Relaxed structures: R-3m BaGeF6(11-20) on P-3m1 HfS2(0001)

3 cells of BaGeF6(11-20) on 8 of HfS2(0001), with [0001] along [11-20]; the film is strained by +2.9% and −0.1% in the plane and −0.6% along its normal. The learned potential PET-MAD placed the film on the substrate, for up to three pairs of terminations. DFT then relaxed up to 6 Å on each side of the interface, with the rest of the substrate held and the rest of the film rigid, and the same atoms of each slab alone.

The interface (15 Ba, 90 F, 15 Ge, 32 Hf and 64 S atoms), relaxed in r2SCAN+rVV10:
216
Lattice="7.2596 0 0 0 12.5741 0 0 0 53.76" pbc="T T F"
S 1.813 1.04 6.76
S 5.443 1.04 6.76
S 3.628 4.183 6.76
S 7.258 4.183 6.76
S 1.813 7.327 6.76
S 5.443 7.327 6.76
S 3.628 10.47 6.76
S 7.258 10.47 6.76
Hf 1.81 3.13 8.196
Hf 5.439 3.13 8.196
Hf 3.624 6.273 8.196
Hf 7.254 6.273 8.196
Hf 1.81 9.417 8.196
Hf 5.439 9.417 8.196
Hf 3.624 12.56 8.196
Hf 7.254 12.56 8.196
S 3.626 2.088 9.63
S 7.256 2.088 9.63
S 1.812 5.232 9.63
S 5.441 5.232 9.63
S 3.626 8.375 9.63
S 7.256 8.375 9.63
S 1.812 11.519 9.63
S 5.441 11.519 9.63
S 1.815 1.048 12.641
S 5.445 1.048 12.641
S 0 4.191 12.641
S 3.63 4.191 12.641
S 1.815 7.335 12.641
S 5.445 7.335 12.641
S 0 10.478 12.641
S 3.63 10.478 12.641
Hf 0 0 14.077
Hf 3.63 0 14.077
Hf 1.815 3.143 14.077
Hf 5.445 3.143 14.077
Hf 0 6.287 14.077
Hf 3.63 6.287 14.077
Hf 1.815 9.431 14.077
Hf 5.445 9.431 14.077
S 0 2.096 15.513
S 3.63 2.096 15.513
S 1.815 5.239 15.513
S 5.445 5.239 15.513
S 0 8.383 15.513
S 3.63 8.383 15.513
S 1.815 11.526 15.513
S 5.445 11.526 15.513
S 1.815 1.048 18.526
S 5.445 1.048 18.526
S 0 4.191 18.526
S 3.63 4.191 18.526
S 1.815 7.335 18.526
S 5.445 7.335 18.526
S 0 10.478 18.526
S 3.63 10.478 18.526
Hf 0 0 19.962
Hf 3.63 0 19.962
Hf 1.815 3.143 19.962
Hf 5.445 3.143 19.962
Hf 0 6.287 19.962
Hf 3.63 6.287 19.962
Hf 1.815 9.431 19.962
Hf 5.445 9.431 19.962
S 0 2.096 21.398
S 3.63 2.096 21.398
S 1.815 5.239 21.398
S 5.445 5.239 21.398
S 0 8.383 21.398
S 3.63 8.383 21.398
S 1.815 11.526 21.398
S 5.445 11.526 21.398
S 1.806 1.047 24.417
S 5.453 1.036 24.415
S 0.004 4.18 24.402
S 3.611 4.193 24.403
S 1.824 7.327 24.396
S 5.428 7.346 24.402
S 3.647 10.476 24.41
S 7.25 10.488 24.411
Hf 5.432 3.147 25.838
Hf 3.629 6.282 25.844
Hf 7.247 6.29 25.826
Hf 1.812 9.432 25.829
Hf 3.625 0.003 25.853
Hf 1.813 3.139 25.853
Hf 5.454 9.428 25.858
Hf 0.007 12.571 25.866
S 5.438 5.244 27.246
S 0.012 8.374 27.247
S 3.627 2.106 27.264
S 7.25 2.102 27.311
S 1.802 5.245 27.303
S 3.626 8.383 27.307
S 1.825 11.512 27.265
S 5.445 11.527 27.318
F 3.927 4.019 29.911
F 1.29 9.463 29.934
F 3.784 1.014 29.982
F 6.283 5.279 30.024
F 6.201 8.182 29.994
F 1.369 12.441 29.994
F 6.055 3.098 31.14
Ge 5.057 4.625 31.141
F 4.04 6.144 31.146
F 1.175 7.312 31.126
Ge 0.148 8.825 31.137
Ge 2.585 0.437 31.163
F 1.65 1.998 31.168
F 6.393 10.344 31.157
F 3.526 11.452 31.153
Ba 6.215 0.436 31.272
Ba 1.427 4.642 31.263
Ba 3.779 8.81 31.26
F 3.933 3.942 32.403
F 1.256 9.493 32.42
F 3.703 1.061 32.457
F 6.11 5.264 32.477
F 6.346 8.157 32.454
F 1.478 12.381 32.462
F 6.351 1.822 33.586
F 1.257 3.255 33.588
F 1.512 6.017 33.581
F 3.677 7.44 33.584
F 3.932 10.201 33.585
F 6.096 11.633 33.587
F 1.243 1.089 34.836
Ge 0.176 2.535 34.844
Ba 3.807 2.531 34.802
F 6.366 3.978 34.846
F 3.658 5.275 34.824
Ge 2.596 6.725 34.844
Ba 6.226 6.724 34.804
F 1.532 8.173 34.833
F 6.083 9.469 34.835
Ba 1.384 10.916 34.803
Ge 5.015 10.914 34.844
F 3.948 12.36 34.842
F 6.333 1.823 36.081
F 1.282 3.237 36.08
F 1.493 6.015 36.081
F 3.702 7.428 36.08
F 3.913 10.206 36.081
F 6.122 11.62 36.08
F 3.699 1.143 37.188
F 3.912 3.92 37.189
F 6.119 5.335 37.188
F 6.332 8.112 37.189
F 1.279 9.526 37.188
F 1.492 12.303 37.189
Ge 2.598 0.434 38.442
Ba 6.227 0.437 38.441
F 1.534 1.87 38.443
F 6.08 3.189 38.439
Ba 1.387 4.628 38.441
Ge 5.018 4.625 38.442
F 3.954 6.061 38.443
F 1.241 7.381 38.439
Ge 0.178 8.816 38.442
Ba 3.807 8.819 38.441
F 6.374 10.253 38.443
F 3.66 11.572 38.439
F 3.702 1.141 39.694
F 3.913 3.919 39.695
F 6.122 5.333 39.694
F 6.333 8.11 39.695
F 1.282 9.524 39.694
F 1.493 12.302 39.695
F 6.332 1.825 40.803
F 1.279 3.239 40.802
F 1.492 6.016 40.803
F 3.699 7.431 40.802
F 3.912 10.207 40.803
F 6.119 11.622 40.802
F 1.247 1.085 42.05
Ge 0.178 2.53 42.039
F 3.667 5.277 42.05
Ge 2.598 6.721 42.039
F 6.087 9.468 42.05
Ge 5.018 10.912 42.039
Ba 3.806 2.533 42.112
F 6.37 3.976 42.059
Ba 6.226 6.725 42.112
F 1.53 8.167 42.059
Ba 1.386 10.916 42.112
F 3.95 12.359 42.059
F 6.351 1.817 43.295
F 1.266 3.237 43.297
F 1.511 6.008 43.295
F 3.686 7.429 43.297
F 3.931 10.2 43.295
F 6.106 11.62 43.297
F 3.695 1.097 44.489
F 3.922 3.982 44.483
F 6.115 5.288 44.489
F 6.342 8.174 44.483
F 1.275 9.479 44.489
F 1.502 12.365 44.483
Ba 6.226 0.437 45.625
Ba 1.386 4.628 45.625
Ba 3.806 8.82 45.625
Ge 2.598 0.438 45.794
F 1.598 1.968 45.771
F 6.021 3.1 45.761
Ge 5.018 4.629 45.794
F 4.018 6.159 45.771
F 1.181 7.292 45.761
Ge 0.178 8.82 45.794
F 6.438 10.351 45.771
F 3.601 11.483 45.761
F 3.773 1.05 46.976
F 3.841 4.01 46.968
F 6.193 5.241 46.976
F 6.261 8.201 46.968
F 1.353 9.432 46.976
F 1.421 12.392 46.968

The strained slab of R-3m BaGeF6(11-20) alone (15 Ba, 90 F and 15 Ge atoms), relaxed in r2SCAN+rVV10:
120
Lattice="7.2596 0 0 0 12.5741 0 0 0 30.24" pbc="T T F"
F 3.773 1.045 6.587
F 3.84 4.004 6.595
F 6.191 5.236 6.585
F 6.26 8.197 6.594
F 1.353 9.426 6.586
F 1.422 12.386 6.594
Ge 2.598 0.435 7.769
F 1.597 1.963 7.789
F 6.021 3.098 7.802
Ge 5.017 4.626 7.769
F 4.016 6.155 7.788
F 1.179 7.289 7.803
Ge 0.178 8.818 7.769
F 6.439 10.348 7.789
F 3.602 11.481 7.803
Ba 6.225 0.434 7.938
Ba 1.385 4.625 7.938
Ba 3.806 8.816 7.937
F 3.694 1.095 9.073
F 3.922 3.979 9.08
F 6.114 5.288 9.072
F 6.341 8.173 9.08
F 1.276 9.475 9.073
F 1.503 12.363 9.08
F 6.35 1.813 10.268
F 1.266 3.234 10.264
F 1.511 6.005 10.267
F 3.686 7.424 10.264
F 3.931 10.195 10.267
F 6.105 11.616 10.265
F 1.248 1.081 11.511
Ge 0.178 2.526 11.523
Ba 3.806 2.531 11.453
F 6.371 3.973 11.502
F 3.668 5.273 11.513
Ge 2.598 6.718 11.523
Ba 6.226 6.723 11.453
F 1.532 8.165 11.505
F 6.088 9.464 11.513
Ba 1.386 10.914 11.452
Ge 5.018 10.909 11.524
F 3.952 12.356 11.504
F 6.332 1.822 12.76
F 1.28 3.236 12.76
F 1.492 6.013 12.76
F 3.7 7.427 12.76
F 3.912 10.205 12.76
F 6.12 11.619 12.76
F 3.698 1.142 13.867
F 3.91 3.919 13.868
F 6.118 5.334 13.867
F 6.33 8.111 13.868
F 1.278 9.525 13.867
F 1.491 12.302 13.868
Ge 2.597 0.432 15.121
Ba 6.225 0.435 15.12
F 1.533 1.869 15.122
F 6.079 3.188 15.118
Ba 1.386 4.627 15.12
Ge 5.017 4.624 15.121
F 3.953 6.06 15.122
F 1.239 7.38 15.118
Ge 0.177 8.815 15.121
Ba 3.805 8.818 15.12
F 6.373 10.252 15.122
F 3.659 11.571 15.118
F 3.7 1.14 16.373
F 3.912 3.918 16.374
F 6.12 5.332 16.373
F 6.332 8.109 16.374
F 1.28 9.523 16.373
F 1.492 12.3 16.374
F 6.33 1.823 17.482
F 1.278 3.238 17.481
F 1.491 6.015 17.482
F 3.698 7.429 17.481
F 3.91 10.206 17.482
F 6.118 11.621 17.481
F 1.246 1.084 18.729
Ge 0.177 2.529 18.719
F 6.369 3.975 18.738
F 3.666 5.275 18.729
Ge 2.596 6.72 18.719
F 1.529 8.166 18.738
F 6.086 9.467 18.729
Ge 5.016 10.911 18.719
F 3.949 12.357 18.738
Ba 3.805 2.532 18.792
Ba 6.225 6.723 18.792
Ba 1.385 10.915 18.792
F 6.35 1.816 19.975
F 1.265 3.236 19.976
F 1.51 6.007 19.975
F 3.685 7.428 19.976
F 3.93 10.199 19.975
F 6.104 11.619 19.976
F 3.693 1.095 21.169
F 3.921 3.981 21.162
F 6.113 5.287 21.169
F 6.34 8.172 21.162
F 1.274 9.478 21.169
F 1.501 12.364 21.162
Ba 6.225 0.436 22.304
Ba 1.385 4.627 22.304
Ba 3.805 8.819 22.304
F 6.019 3.099 22.441
F 1.179 7.29 22.441
F 3.599 11.482 22.441
Ge 2.596 0.437 22.473
F 1.597 1.967 22.451
Ge 5.016 4.628 22.473
F 4.017 6.158 22.451
Ge 0.177 8.819 22.473
F 6.436 10.35 22.451
F 3.84 4.008 23.648
F 6.26 8.2 23.648
F 1.42 12.391 23.648
F 3.772 1.048 23.655
F 6.191 5.24 23.655
F 1.352 9.431 23.655
